Relaxed structures: F-43m InSb(110) on P31c Si3N4(10-10)

3 cells of InSb(110) on 2 of Si3N4(10-10), with [1-1-2] along [1-210]; the film is strained by −0.7% and −3.1% in the plane and +1.7% along its normal. The learned potential PET-MAD placed the film on the substrate, for up to three pairs of terminations. DFT then relaxed up to 6 Å on each side of the interface, with the rest of the substrate held and the rest of the film rigid, and the same atoms of each slab alone.

The strained slab of F-43m InSb(110) alone (30 In and 30 Sb atoms), relaxed in r2SCAN+rVV10:
60
Lattice="0 7.7442 0 -11.2272 0 0 0 0 35.84" pbc="T T F"
Sb -11 2.449 7.069
Sb -3.516 5.03 7.069
Sb -7.258 7.612 7.068
In -9.924 0.013 7.901
In -2.439 2.595 7.901
In -6.182 5.176 7.901
In -6.495 0.849 9.625
In -10.237 3.431 9.625
In -2.752 6.012 9.625
Sb -3.676 0.915 9.752
Sb -7.418 3.496 9.752
Sb -11.16 6.077 9.752
In -2.709 2.206 12.051
Sb -11.13 2.252 12.052
In -6.451 4.787 12.051
Sb -3.645 4.834 12.052
In -10.193 7.369 12.051
Sb -7.387 7.415 12.052
In -6.451 0.915 14.398
Sb -3.645 0.961 14.399
In -10.193 3.497 14.398
Sb -7.387 3.543 14.399
Sb -11.13 6.124 14.399
In -2.709 6.078 14.398
In -2.709 2.206 16.745
Sb -11.13 2.252 16.746
In -6.451 4.787 16.745
Sb -3.645 4.834 16.746
In -10.193 7.369 16.745
Sb -7.387 7.415 16.746
In -6.451 0.915 19.093
Sb -3.645 0.961 19.093
In -10.193 3.497 19.093
Sb -7.387 3.543 19.093
Sb -11.13 6.124 19.093
In -2.709 6.078 19.093
In -2.709 2.206 21.44
Sb -11.13 2.252 21.44
In -6.451 4.787 21.44
Sb -3.645 4.834 21.44
In -10.193 7.369 21.44
Sb -7.387 7.415 21.44
In -6.451 0.915 23.787
Sb -3.645 0.961 23.788
In -10.193 3.497 23.787
Sb -7.387 3.543 23.788
Sb -11.13 6.124 23.788
In -2.709 6.078 23.787
Sb -11.152 2.214 26.093
Sb -3.667 4.795 26.093
Sb -7.41 7.376 26.093
In -2.742 2.154 26.201
In -6.484 4.735 26.201
In -10.227 7.317 26.201
In -6.177 1.31 27.934
In -9.919 3.891 27.934
In -2.434 6.472 27.934
Sb -3.517 1.155 28.759
Sb -7.259 3.737 28.759
Sb -11.002 6.318 28.759

The interface (30 In, 96 N, 30 Sb and 72 Si atoms), relaxed in r2SCAN+rVV10:
228
Lattice="0 7.7442 0 -11.2272 0 0 0 0 56" pbc="T T F"
N -10.384 6.242 6.578
N -4.771 6.242 6.578
N -9.709 1.291 6.761
N -4.096 1.291 6.761
N -8.443 3.973 7.159
N -2.829 3.973 7.159
Si -10.549 0.008 7.269
Si -4.936 0.008 7.269
Si -9.388 5.329 7.461
Si -3.775 5.329 7.461
Si -9.474 2.566 7.77
Si -3.86 2.566 7.77
Si -7.068 3.574 8.428
Si -1.454 3.574 8.428
N -11.09 2.799 8.666
N -5.476 2.799 8.666
N -5.782 0 8.812
N -0.168 0 8.812
N -8.212 2.407 8.968
N -2.599 2.407 8.968
N -9.683 5.553 9.134
N -4.07 5.553 9.134
N -6.954 5.07 9.333
N -1.34 5.07 9.333
Si -5.631 6.179 9.588
Si -0.017 6.179 9.588
Si -5.647 1.431 9.856
Si -0.034 1.431 9.856
Si -8.431 5.232 10.252
Si -2.817 5.232 10.252
Si -8.442 2.238 10.618
Si -2.828 2.238 10.618
N -9.784 1.181 10.83
N -4.171 1.181 10.83
N -6.88 1.651 11.117
N -1.266 1.651 11.117
N -8.733 3.848 11.222
N -3.12 3.848 11.222
N -11.046 6.541 11.276
N -5.433 6.541 11.276
N -8.233 6.516 11.371
N -2.62 6.516 11.371
Si -9.64 7.454 11.733
Si -4.027 7.454 11.733
Si -6.78 6.429 12.318
Si -1.166 6.429 12.318
Si -6.78 1.629 12.861
Si -1.166 1.629 12.861
Si -8.422 4.094 12.89
Si -2.808 4.094 12.89
N -6.89 4.9 13.134
N -1.277 4.9 13.134
N -9.584 0 13.439
N -6.777 0 13.439
N -3.97 0 13.439
N -1.163 0 13.439
N -8.203 2.452 13.418
N -2.589 2.452 13.418
N -11.009 2.452 13.46
N -5.396 2.452 13.46
N -9.697 4.9 13.744
N -4.083 4.9 13.744
Si -9.587 1.629 14.017
Si -3.973 1.629 14.017
Si -5.615 4.094 13.989
Si -0.001 4.094 13.989
Si -9.587 6.429 14.561
Si -3.973 6.429 14.561
Si -6.78 7.431 15.139
Si -1.166 7.431 15.139
N -11.009 6.5 15.552
N -8.203 6.536 15.573
N -5.396 6.5 15.552
N -2.589 6.536 15.573
N -5.929 3.872 15.675
N -0.316 3.872 15.675
N -9.697 1.687 15.75
N -4.083 1.687 15.75
N -6.89 1.158 16.055
N -1.277 1.158 16.055
Si -5.615 2.301 16.326
Si -0.001 2.301 16.326
Si -5.615 5.221 16.71
Si -0.001 5.221 16.71
Si -8.422 1.349 16.875
Si -2.808 1.349 16.875
Si -8.422 6.173 17.259
Si -2.808 6.173 17.259
N -9.697 5.03 17.53
N -4.083 5.03 17.53
N -6.89 5.559 17.835
N -1.277 5.559 17.835
N -8.736 0 17.91
N -3.123 0 17.91
N -8.203 2.628 18.033
N -2.589 2.628 18.033
N -11.009 2.664 18.012
N -5.396 2.664 18.012
Si -9.587 3.558 18.446
Si -3.973 3.558 18.446
Si -6.78 2.557 19.025
Si -1.166 2.557 19.025
Si -8.422 0.222 19.596
Si -2.808 0.222 19.596
Si -6.78 5.501 19.568
Si -1.166 5.501 19.568
N -6.89 1.028 19.841
N -1.277 1.028 19.841
N -9.584 3.872 20.146
N -6.777 3.872 20.146
N -3.97 3.872 20.146
N -1.163 3.872 20.146
N -8.203 6.324 20.125
N -2.589 6.324 20.125
N -11.009 6.324 20.167
N -5.396 6.324 20.167
N -9.697 1.028 20.451
N -4.083 1.028 20.451
Si -5.615 0.222 20.695
Si -0.001 0.222 20.695
Si -9.587 5.501 20.724
Si -3.973 5.501 20.724
Si -9.579 2.559 21.271
Si -3.963 2.558 21.258
Si -6.782 3.569 21.849
Si -1.157 3.572 21.844
N -5.392 2.638 22.224
N -11.005 2.632 22.252
N -8.202 2.674 22.297
N -2.57 2.674 22.258
N -5.958 7.74 22.366
N -0.3 7.731 22.395
N -9.703 5.523 22.47
N -4.097 5.569 22.457
N -6.901 5.024 22.784
N -1.29 5.033 22.777
Si -5.634 6.179 23.042
Si -11.222 6.155 23.061
Si -11.199 1.351 23.403
Si -5.595 1.354 23.36
Si -8.434 5.199 23.625
Si -2.832 5.225 23.587
Si -2.784 2.304 23.933
Si -8.392 2.289 23.987
N -4.03 1.135 24.082
N -9.679 1.144 24.215
N -6.813 1.735 24.518
N -1.238 1.71 24.534
N -3.154 3.858 24.597
N -8.715 3.841 24.697
N -8.218 6.497 24.741
N -5.405 6.568 24.72
N -11.019 6.455 24.77
N -2.62 6.491 24.768
Si -3.996 7.483 25.109
Si -9.6 7.429 25.195
Si -6.793 6.439 25.763
Si -1.209 6.351 25.77
Si -6.625 1.551 26.246
Si -1.258 1.516 26.257
Si -8.156 3.976 26.343
Si -3.004 3.971 26.321
N -6.777 4.926 26.523
N -2.696 2.31 26.755
N -1.548 4.893 26.761
N -1.133 7.682 26.839
N -6.859 7.723 26.861
N -7.868 2.447 26.983
Sb -4.301 1.018 27.395
In -8.952 0.592 27.572
In -5.17 4.261 27.73
Sb -0.467 3.332 27.962
Sb -9.614 5.205 28.211
In -0.967 6.509 28.646
In -6.036 7.491 29.893
Sb -9.456 1.439 30.259
In -1.05 1.659 30.545
Sb -5.703 4.515 30.467
In -8.46 4.095 30.554
Sb -2.635 7.011 30.736
Sb -5.756 0.418 32.775
In -8.562 0.464 32.774
In -4.819 3.046 32.774
Sb -2.013 3 32.775
Sb -9.498 5.581 32.775
In -1.077 5.627 32.774
Sb -9.498 1.709 35.122
In -1.077 1.755 35.121
In -8.562 4.337 35.121
Sb -5.756 4.29 35.122
In -4.819 6.918 35.121
Sb -2.013 6.872 35.122
Sb -5.756 0.418 37.469
In -8.562 0.464 37.469
In -4.819 3.046 37.469
Sb -2.013 3 37.469
Sb -9.498 5.581 37.469
In -1.077 5.627 37.469
Sb -9.498 1.709 39.816
In -1.077 1.755 39.816
In -8.562 4.337 39.816
Sb -5.756 4.29 39.816
In -4.819 6.918 39.816
Sb -2.013 6.872 39.816
Sb -5.756 0.418 42.164
In -8.562 0.464 42.163
In -4.819 3.046 42.163
Sb -2.013 3 42.164
Sb -9.498 5.581 42.164
In -1.077 5.627 42.163
Sb -9.498 1.709 44.511
In -1.077 1.755 44.51
In -8.562 4.337 44.51
Sb -5.756 4.29 44.511
In -4.819 6.918 44.51
Sb -2.013 6.872 44.511
Sb -5.778 0.457 46.816
Sb -2.036 3.038 46.816
Sb -9.521 5.62 46.816
In -8.595 0.516 46.924
In -4.853 3.098 46.924
In -1.11 5.679 46.924
In -0.803 1.361 48.658
In -8.287 3.942 48.658
In -4.545 6.524 48.658
Sb -9.37 1.515 49.482
Sb -5.628 4.097 49.482
Sb -1.885 6.678 49.482
